Relaxed point defects in Rh3SbGa (P4/nmm)

Each is one defect in a periodic cell, named by the atoms that it adds and removes. Nearby atoms may have rearranged, and its site needn't be the most stable one. Unless it was free, the lattice is the bulk crystal's, which may come from another functional.

One interstitial He atom (Ga4HeRh12Sb4), relaxed in r2SCAN with the lattice free:
21
Lattice="-4.2607 -4.2606 0 -8.5213 0 0 21.3032 0 -9.0648" pbc="T T T"
Rh 11.635 -3.178 -9.021
Rh 15.961 -3.178 -9.021
Rh 18.059 -1.08 -9.021
Rh 13.798 -1.015 -9.021
Sb 13.798 -3.178 -7.589
Sb 9.537 -3.178 -7.535
Rh 3.152 -3.178 -5.984
Rh 7.402 -3.178 -5.984
Rh 5.277 -1.053 -5.984
Rh 9.537 -1.042 -5.984
Ga 3.146 -1.047 -4.656
Ga 7.407 -1.047 -4.656
Ga 1.016 -3.178 -4.362
Ga 5.277 -3.178 -4.412
Rh -1.145 -3.178 -3.066
Rh 3.177 -3.178 -3.066
Rh 5.277 -1.078 -3.066
Rh 1.016 -1.017 -3.066
He -7.505 -3.178 -1.5
Sb -5.375 -1.047 -1.447
Sb -1.114 -1.047 -1.447
